Relaxed structures: Mg0.125Zn0.875O/Cd0.25Zn0.75O on Cd0.25Zn0.75O(0001)

Each layer is strained to the substrate's lattice, and an alloy is one quasirandom cell.

Bulk Mg0.125Zn0.875O, strained in its (0001) plane (Mg0.125Zn0.875O), relaxed in r2SCAN+rVV10:
{"group": "Cm", "cell": {"a": 11.501, "b": 6.64, "c": 10.059, "beta": 90.0}, "sites": [["Mg", "2a", 0.1659, 0, 0.1176], ["Mg", "2a", 0.3333, 0, 0.3687], ["O", "2a", 0.1665, 0.5, 0.3186], ["O", "2a", 0.1667, 0.5, 0.8171], ["O", "2a", 0.1669, 0, 0.8206], ["O", "2a", 0.1677, 0, 0.3145], ["O", "2a", 0.3329, 0, 0.0701], ["O", "2a", 0.333, 0, 0.5656], ["O", "2a", 0.3331, 0.5, 0.0681], ["O", "2a", 0.3334, 0.5, 0.5679], ["O", "4b", 0.0834, 0.2491, 0.5683], ["O", "4b", 0.0834, 0.2498, 0.0676], ["O", "4b", 0.4163, 0.2498, 0.8178], ["O", "4b", 0.4168, 0.2493, 0.3184], ["Zn", "2a", 0.1657, 0.5, 0.12], ["Zn", "2a", 0.1666, 0.5, 0.6186], ["Zn", "2a", 0.1673, 0, 0.6216], ["Zn", "2a", 0.3331, 0.5, 0.8698], ["Zn", "2a", 0.3342, 0.5, 0.369], ["Zn", "2a", 0.3343, 0, 0.8713], ["Zn", "4b", 0.0828, 0.2517, 0.8695], ["Zn", "4b", 0.0836, 0.2473, 0.3695], ["Zn", "4b", 0.4163, 0.2493, 0.6195], ["Zn", "4b", 0.4174, 0.2501, 0.1198]]}

A superlattice of the two layers (6 Cd, 4 Mg, 48 O and 38 Zn atoms), relaxed in r2SCAN:
96
Lattice="6.64 0 0 -3.32 5.7504 0 0 0 31.1503" pbc="T T T"
O 3.314 3.823 0.547
O 1.666 0.936 0.606
O 4.961 0.933 0.595
O -0.006 3.813 0.837
Mg -0.008 1.861 1.147
Zn 3.317 1.906 1.162
Zn -1.699 4.792 1.209
Zn 1.687 4.792 1.207
O -0.005 1.892 3.119
O 3.318 1.914 3.147
O -1.675 4.786 3.182
O 1.668 4.785 3.182
Mg -0.003 3.811 3.639
Zn 1.644 0.957 3.708
Zn 4.989 0.954 3.71
Zn 3.317 3.828 3.729
O -0.002 3.82 5.625
O 1.657 0.956 5.69
O 4.98 0.956 5.691
O 3.318 3.827 5.708
Zn -0.001 1.925 6.238
Zn 3.318 1.908 6.235
Zn -1.643 4.781 6.221
Zn 1.64 4.78 6.221
O 0 1.919 8.225
O 3.319 1.91 8.216
O -1.651 4.789 8.206
O 1.65 4.788 8.205
Zn 3.319 3.834 8.731
Zn 1.662 0.951 8.76
Zn 4.976 0.951 8.758
Zn -0.001 3.836 8.779
O 1.648 0.962 10.743
O 4.992 0.962 10.739
O 3.319 3.835 10.709
O 0 3.818 10.766
Mg -0.001 1.907 11.296
Zn 3.321 1.916 11.256
Zn -1.668 4.794 11.271
Zn 1.667 4.796 11.271
O 3.324 1.94 13.233
O -0.001 1.943 13.273
O -1.667 4.788 13.252
O 1.668 4.792 13.252
Zn 1.672 0.961 13.772
Zn 4.97 0.959 13.79
Zn 3.319 3.841 13.832
Mg 0.002 3.87 13.792
O 1.799 0.91 15.736
O 0.005 3.984 15.748
O 4.854 0.906 15.76
O 3.32 3.825 15.839
Cd 0.012 1.923 16.388
Zn 3.319 1.918 16.437
Zn -1.661 4.812 16.361
Zn 1.666 4.805 16.389
O -1.748 4.885 18.335
O 1.762 4.865 18.377
O 3.314 1.908 18.469
O 0.026 1.828 18.563
Zn 3.345 3.852 18.949
Zn 4.989 0.966 19.037
Zn 1.665 0.94 19.098
Cd -0.015 3.893 19.172
O 3.488 3.913 20.922
O 5.111 1.019 21.01
O 1.559 0.876 21.111
O -0.085 3.769 21.376
Zn 0.014 1.873 21.821
Cd 3.325 1.938 21.763
Zn -1.677 4.799 21.826
Cd 1.756 4.794 21.847
O -1.704 4.785 23.834
O -0.012 1.895 23.862
O 3.311 1.929 23.967
O 1.666 4.785 24.042
Zn 1.654 0.94 24.444
Zn -0.04 3.832 24.423
Zn 4.965 0.969 24.492
Zn 3.331 3.826 24.538
O 1.771 0.895 26.416
O -0.026 3.961 26.426
O 4.859 0.919 26.458
O 3.318 3.817 26.525
Zn 1.657 4.8 27.02
Cd 0.009 1.914 27.139
Zn 3.305 1.912 27.103
Zn -1.682 4.802 27.061
O -1.793 4.881 29.04
O 1.775 4.875 29.014
O 3.307 1.921 29.124
O -0.008 1.818 29.333
Zn 3.307 3.841 29.692
Zn 4.933 0.943 29.751
Zn 1.687 0.95 29.768
Cd -0.004 3.931 29.787

A superlattice of the two layers (7 Cd, 3 Mg, 48 O and 38 Zn atoms), relaxed in r2SCAN:
96
Lattice="6.64 0 0 -3.32 5.7504 0 0 0 31.1503" pbc="T T T"
O -0.024 1.873 0.6
O -1.699 4.773 0.618
O 3.302 1.899 0.785
O 1.64 4.77 0.81
Zn 1.611 0.923 1.223
Mg -0.044 3.791 1.153
Zn 4.986 0.946 1.27
Zn 3.318 3.83 1.281
O -0.035 3.801 3.135
O 1.635 0.938 3.204
O 4.976 0.947 3.243
O 3.315 3.823 3.249
Zn 3.301 1.896 3.743
Zn 1.617 4.76 3.72
Zn -0.008 1.916 3.772
Zn -1.654 4.775 3.76
O 3.311 1.906 5.723
O -1.658 4.784 5.732
O 1.642 4.775 5.705
O -0.002 1.915 5.751
Zn 4.966 0.937 6.249
Zn 3.309 3.827 6.247
Zn 1.663 0.947 6.275
Zn -0.004 3.835 6.294
O 1.648 0.956 8.25
O 4.984 0.952 8.228
O 3.315 3.831 8.227
O -0.003 3.816 8.272
Mg -0.009 1.899 8.768
Zn 3.321 1.906 8.766
Zn -1.667 4.791 8.781
Zn 1.659 4.796 8.782
O -0.007 1.931 10.73
O 3.323 1.919 10.741
O -1.655 4.785 10.761
O 1.653 4.789 10.762
Zn 1.65 0.964 11.265
Zn 4.986 0.961 11.295
Mg 0 3.832 11.291
Zn 3.318 3.835 11.295
O 1.676 0.972 13.238
O 4.969 0.968 13.273
O 0.005 3.839 13.258
O 3.32 3.822 13.277
Zn 0.011 1.913 13.787
Zn 3.312 1.913 13.847
Zn -1.658 4.81 13.779
Zn 1.663 4.798 13.808
O 0.027 1.809 15.741
O -1.741 4.881 15.737
O 1.756 4.853 15.782
O 3.31 1.912 15.857
Zn 5.008 0.978 16.345
Zn 3.348 3.853 16.328
Zn 1.643 0.956 16.425
Cd -0.019 3.83 16.498
O 5.149 1.065 18.309
O 3.495 3.924 18.287
O 1.551 0.909 18.431
O -0.076 3.793 18.702
Cd 3.342 1.936 19.07
Zn -1.667 4.83 19.143
Cd 1.758 4.839 19.144
Zn 0.026 1.904 19.172
O -1.695 4.803 21.142
O -0.007 1.909 21.192
O 3.327 1.945 21.271
O 1.684 4.799 21.337
Zn 1.672 0.956 21.736
Zn -0.025 3.856 21.709
Zn 4.966 0.973 21.809
Zn 3.342 3.841 21.847
O 1.792 0.899 23.695
O -0.01 3.989 23.695
O 4.862 0.918 23.77
O 3.326 3.825 23.835
Zn -1.661 4.812 24.343
Zn 1.659 4.8 24.338
Cd 0.028 1.939 24.356
Zn 3.307 1.914 24.404
O -1.747 4.88 26.307
O 1.751 4.853 26.33
O 3.303 1.907 26.422
O 0.025 1.828 26.526
Zn 3.338 3.846 26.901
Zn 4.979 0.963 26.961
Zn 1.665 0.939 27.055
Cd -0.019 3.888 27.151
O 5.093 1.021 28.929
O 3.488 3.892 28.872
O 1.562 0.869 29.054
O -0.085 3.766 29.356
Zn 0.005 1.852 29.737
Cd 3.323 1.925 29.733
Zn -1.689 4.798 29.772
Cd 1.765 4.804 29.77
